Relaxed surfaces of Zn2Sn3O8 (P63mc)

Miller indices refer to the conventional cell with roughly a = 6.3 Å, c = 9.3 Å. A slab's termination, or an adsorbate's site, needn't be the most stable one. Unless it was free, the lattice is the bulk crystal's, which may come from another functional.

A (0001) slab (32 O, 12 Sn and 8 Zn atoms), relaxed in r2SCAN with the first 26 atoms held:
52
Lattice="6.2489 0 0 -3.1245 5.4117 0 0 0 31.6422" pbc="T T F"
Zn 3.124 1.804 11.795
O -1.413 2.792 12.128
O 1.413 2.792 12.128
O 0 5.239 12.128
O 0 0 12.236
Sn 0 1.777 13.294
Sn -1.586 4.523 13.294
Sn 1.586 4.523 13.294
O 1.557 0.899 14.281
O 4.692 0.899 14.281
O 3.124 3.614 14.281
O 0 3.608 14.392
Zn 3.124 1.804 15.192
Zn 0 3.608 16.45
O 3.124 0.173 16.783
O 1.712 2.619 16.783
O 4.537 2.619 16.783
O 0 0 16.891
Sn 1.539 0.888 17.949
Sn 4.71 0.888 17.949
Sn 3.124 3.635 17.949
O 0 1.798 18.936
O -1.568 4.513 18.936
O 1.568 4.513 18.936
O 3.124 1.804 19.047
Zn 0 3.608 19.847
Zn 0 3.608 7.53
O 0 0 7.569
O 3.124 0.11 7.552
O 1.657 2.651 7.552
O 4.592 2.651 7.552
Sn 1.549 0.894 8.613
Sn 4.7 0.894 8.613
Sn 3.124 3.623 8.613
O 0 1.772 9.662
O -1.59 4.526 9.662
O 1.59 4.526 9.662
O 3.124 1.804 9.763
Zn 0 3.608 10.489
Zn 3.124 1.804 21.006
O -1.452 2.77 21.533
O 1.452 2.77 21.533
O 0 5.284 21.533
O 0 0 21.676
Sn 0 1.798 22.695
Sn -1.567 4.513 22.695
Sn 1.567 4.513 22.695
O 0 3.608 23.72
O 1.505 0.869 23.766
O 4.744 0.869 23.766
O 3.124 3.674 23.766
Zn 3.124 1.804 24.006

A (11-20) slab (64 O, 24 Sn and 16 Zn atoms), relaxed in r2SCAN:
104
Lattice="9.3104 0 0 0 10.8235 0 0 0 26.7671" pbc="T T F"
O 2.622 0.869 7.064
O 7.277 9.955 7.064
O 9.272 2.268 7.323
O 4.617 8.555 7.323
Sn 8.125 0.717 7.724
Sn 3.47 10.106 7.724
Sn 1.564 1.784 8.547
Sn 6.219 9.04 8.547
O 0.366 0.04 8.746
O 2.553 3.517 8.749
O 7.208 7.307 8.749
O 5.022 10.783 8.746
O 6.987 1.946 8.79
O 0.094 5.114 8.821
O 4.749 5.709 8.821
O 2.331 8.878 8.79
Zn 8.166 3.579 8.981
Zn 3.511 7.245 8.981
Zn 4.366 3.934 9.17
Zn 9.021 6.889 9.17
O 2.513 0.735 10.091
O 0.331 2.668 10.118
O 4.986 8.155 10.118
O 7.169 10.088 10.091
Sn 5.972 0.92 10.233
Sn 1.431 4.468 10.197
Sn 6.087 6.355 10.197
Sn 1.316 9.904 10.233
O 6.968 4.502 10.255
O 2.312 6.322 10.255
O 4.843 2.626 10.501
O 0.188 8.198 10.501
O 4.897 0.192 11.839
Zn 3.256 1.755 11.765
O 7.136 1.836 11.821
Zn 9.186 1.768 11.811
O 2.432 3.597 11.788
O 0.371 5.366 11.815
O 5.026 5.458 11.815
O 7.087 7.226 11.788
O 2.481 8.988 11.821
Zn 4.531 9.055 11.811
Zn 7.911 9.068 11.765
O 0.242 10.632 11.839
Sn 6.056 3.674 11.88
Sn 1.401 7.15 11.88
O 4.91 2.655 13.28
Sn 1.42 4.471 13.331
Sn 6.075 6.353 13.331
O 0.254 8.168 13.28
O 2.409 0.853 13.352
Sn 6.075 0.941 13.436
O 7.065 4.558 13.415
O 2.409 6.265 13.415
Sn 1.42 9.882 13.436
O 7.065 9.97 13.352
O 0.254 2.756 13.487
O 4.91 8.067 13.487
Sn 1.401 1.738 14.887
O 2.481 3.576 14.946
O 0.242 5.22 14.928
O 4.897 5.604 14.928
O 7.136 7.247 14.946
Sn 6.056 9.085 14.887
O 5.026 0.046 14.952
O 7.087 1.814 14.979
Zn 4.531 3.644 14.956
Zn 7.911 3.656 15.002
Zn 3.256 7.167 15.002
Zn 9.186 7.18 14.956
O 2.432 9.009 14.979
O 0.371 10.778 14.952
O 0.188 2.786 16.266
O 4.843 8.038 16.266
O 2.312 0.91 16.513
Sn 1.316 4.492 16.534
Sn 5.972 6.331 16.534
O 6.968 9.914 16.513
Sn 6.087 0.943 16.57
O 4.986 2.743 16.649
O 0.331 8.08 16.649
Sn 1.431 9.88 16.57
O 7.169 4.677 16.676
O 2.513 6.147 16.676
Zn 9.021 1.478 17.597
Zn 4.366 9.346 17.597
Zn 3.511 1.833 17.786
Zn 8.166 8.99 17.786
O 4.749 0.298 17.946
O 0.094 10.526 17.946
O 7.208 1.895 18.018
O 2.331 3.466 17.977
O 5.022 5.371 18.021
O 0.366 5.452 18.021
O 6.987 7.358 17.977
O 2.553 8.929 18.018
Sn 6.219 3.628 18.22
Sn 1.564 7.196 18.22
Sn 3.47 4.695 19.043
Sn 8.125 6.129 19.043
O 4.617 3.144 19.444
O 9.272 7.68 19.444
O 7.277 4.543 19.703
O 2.622 6.28 19.703

A (10-13) slab (64 O, 24 Sn and 16 Zn atoms), relaxed in r2SCAN with the first 45 atoms held:
104
Lattice="6.2489 0 0 3.1245 18.7154 0 0 0 26.5511" pbc="T T F"
O 6.249 1.99 11.335
O 1.712 7.066 11.307
O 4.537 7.066 11.307
O 3.124 2.039 11.434
O 3.124 16.349 11.35
O 6.249 16.552 11.358
Sn 6.249 18.62 11.392
Sn 3.124 8.527 11.813
O 4.681 9.78 12.233
O 7.817 9.78 12.233
O 3.124 4.943 12.524
O 4.537 14.226 12.567
O 7.961 14.226 12.567
O 6.249 4.847 12.704
Sn 4.71 16.308 12.718
Sn 7.787 16.308 12.718
O 4.692 18.35 12.685
O 7.806 18.35 12.685
Zn 6.249 13.203 12.771
Zn 6.249 0.872 13.025
Zn 3.124 3.063 13.219
Sn 1.539 6.144 13.18
Sn 4.71 6.144 13.18
Zn 6.249 9.448 13.474
O 6.249 7.424 13.584
O 3.124 7.485 13.677
O 1.413 2.371 13.999
O 4.836 2.371 13.999
O 6.249 11.654 14.042
O 6.249 16.01 14.027
O 3.124 11.858 14.05
Sn 3.124 13.925 14.084
O 3.124 16.06 14.126
Sn 6.249 3.832 14.506
O 1.557 5.085 14.926
O 4.692 5.085 14.926
O 6.249 0.249 15.217
O 4.836 9.532 15.26
O 7.662 9.532 15.26
O 3.124 0.153 15.396
Sn 4.663 11.613 15.41
Sn 7.835 11.613 15.41
O 4.681 13.655 15.377
O 7.817 13.655 15.377
Zn 3.124 8.509 15.463
O 3.124 14.482 7.144
O 6.249 14.416 7.328
O 6.249 16.995 7.77
Sn 4.663 15.618 7.924
Sn 7.835 15.618 7.924
Zn 3.124 12.749 8.246
O 3.124 16.928 8.253
Zn 3.124 0.086 8.403
O 4.776 11.874 8.623
O 7.722 11.874 8.623
O 3.124 2.046 8.661
O 6.249 2.787 8.681
O 6.249 6.66 8.706
Sn 6.249 13.193 9.101
Sn 6.249 4.836 9.163
O 4.708 14.515 9.581
O 7.79 14.515 9.581
O 1.673 0.155 9.852
O 4.576 0.155 9.852
O 6.249 9.631 9.861
Sn 1.553 2.277 10.01
Sn 4.696 2.277 10.01
O 1.703 4.322 10.024
O 4.546 4.322 10.024
O 3.124 9.508 9.977
Zn 3.124 17.826 10.1
Zn 6.249 7.762 10.327
Sn 4.68 10.81 10.445
Sn 7.818 10.81 10.445
Zn 3.124 5.563 10.609
O 3.124 12.098 10.855
Zn 3.124 14.112 10.937
O 6.249 12.183 10.96
Zn 6.249 15.058 15.804
Sn 1.584 1.365 15.934
Sn 4.665 1.365 15.934
O 3.124 2.679 16.284
Zn 3.124 17.032 16.29
O 6.249 2.788 16.373
Zn 3.124 4.61 16.363
O 6.249 7.269 16.66
O 4.882 16.328 16.678
O 7.616 16.328 16.678
Sn 6.249 9.31 16.813
O 3.124 11.35 16.762
O 6.249 11.342 16.775
O 3.124 7.134 16.881
Sn 6.249 17.732 17.139
O 1.612 0.29 17.627
O 4.637 0.29 17.627
Zn 6.249 4.146 17.762
O 1.706 4.924 17.851
O 4.543 4.924 17.851
Sn 1.461 6.866 18.048
Sn 4.788 6.866 18.048
Zn 3.124 9.909 17.972
O 1.511 8.96 18.2
O 4.738 8.96 18.2
O 6.249 6.717 19.394
